Relaxed surfaces of Zr5Te4 (I4/m)

Miller indices refer to the conventional cell with roughly a = 10.8 Å, c = 3.8 Å. A slab's termination, or an adsorbate's site, needn't be the most stable one. Unless it was free, the lattice is the bulk crystal's, which may come from another functional.

A (110) slab (8 Te and 10 Zr atoms), relaxed in RPBE:
18
Lattice="3.8972 0 0 1.9486 7.7546 0 0 0 27.9173" pbc="T T F"
Te 1.949 6.008 7.488
Zr 1.949 0.418 7.887
Te 3.897 2.565 8.278
Zr 3.897 5.188 9.602
Zr 1.949 7.738 10.118
Zr 1.949 2.5 10.525
Te 1.949 5.151 11.83
Zr 3.897 7.278 12.551
Te 3.897 1.756 12.667
Te 3.897 5.999 15.25
Zr 3.897 0.477 15.366
Te 1.949 2.603 16.088
Zr 1.949 5.255 17.393
Zr 1.949 0.016 17.8
Zr 3.897 2.566 18.315
Te 3.897 5.189 19.639
Zr 1.949 7.337 20.03
Te 1.949 1.746 20.43

A (110) slab with H added as an adsorbate (1 H, 16 Te and 20 Zr atoms), relaxed in RPBE with the first 18 atoms held:
37
Lattice="7.7945 0 0 1.9486 7.7546 0 0 0 27.9173" pbc="T T F"
Te 1.949 6.008 6.238
Te 5.846 6.008 6.238
Zr 1.949 0.418 6.637
Zr 5.846 0.418 6.637
Te 3.897 2.565 7.028
Te 7.794 2.565 7.028
Zr 3.897 5.188 8.352
Zr 7.794 5.188 8.352
Zr 1.949 7.738 8.868
Zr 5.846 7.738 8.868
Zr 1.949 2.5 9.275
Zr 5.846 2.5 9.275
Te 1.949 5.151 10.58
Te 5.846 5.151 10.58
Zr 3.897 7.278 11.301
Zr 7.794 7.278 11.301
Te 3.897 1.756 11.417
Te 7.794 1.756 11.417
Te 3.899 6.011 14.008
Te 7.794 6.009 14.012
Zr 3.899 0.491 14.114
Zr 7.794 0.493 14.119
Te 1.954 2.613 14.839
Te 5.841 2.618 14.836
Zr 5.843 5.251 16.145
Zr 1.952 5.246 16.16
Zr 1.885 0.031 16.549
Zr 5.911 0.035 16.552
H 3.898 0.464 16.84
Zr 3.898 2.587 17.084
Zr 7.794 2.597 17.058
Te 3.903 5.208 18.401
Te 7.787 5.212 18.393
Zr 5.844 7.39 18.732
Zr 1.951 7.347 18.81
Te 1.93 1.777 19.203
Te 5.865 1.774 19.212

A (110) slab with H added as an adsorbate (1 H, 16 Te and 20 Zr atoms), relaxed in RPBE with the first 18 atoms held:
37
Lattice="7.7945 0 0 1.9486 7.7546 0 0 0 27.9173" pbc="T T F"
Te 1.949 6.008 6.238
Te 5.846 6.008 6.238
Zr 1.949 0.418 6.637
Zr 5.846 0.418 6.637
Te 3.897 2.565 7.028
Te 7.794 2.565 7.028
Zr 3.897 5.188 8.352
Zr 7.794 5.188 8.352
Zr 1.949 7.738 8.868
Zr 5.846 7.738 8.868
Zr 1.949 2.5 9.275
Zr 5.846 2.5 9.275
Te 1.949 5.151 10.58
Te 5.846 5.151 10.58
Zr 3.897 7.278 11.301
Zr 7.794 7.278 11.301
Te 3.897 1.756 11.417
Te 7.794 1.756 11.417
Te 3.9 5.96 14.024
Te 7.795 6.02 13.963
Zr 3.863 0.46 14.096
Zr 7.831 0.457 14.092
Te 5.868 2.568 14.769
Te 1.932 2.589 14.884
Zr 5.958 5.228 16.115
Zr 1.838 5.277 16.13
Zr 3.89 7.747 16.593
Zr 7.809 7.74 16.57
Zr 4.002 2.416 17.025
Zr 7.69 2.546 17.073
Te 3.916 5.025 18.204
Te 7.77 5.264 18.481
Zr 2.233 7.258 18.994
Zr 5.556 7.281 18.999
Te 1.941 1.929 19.1
Te 5.855 1.525 19.257
H 3.893 7.034 20.163
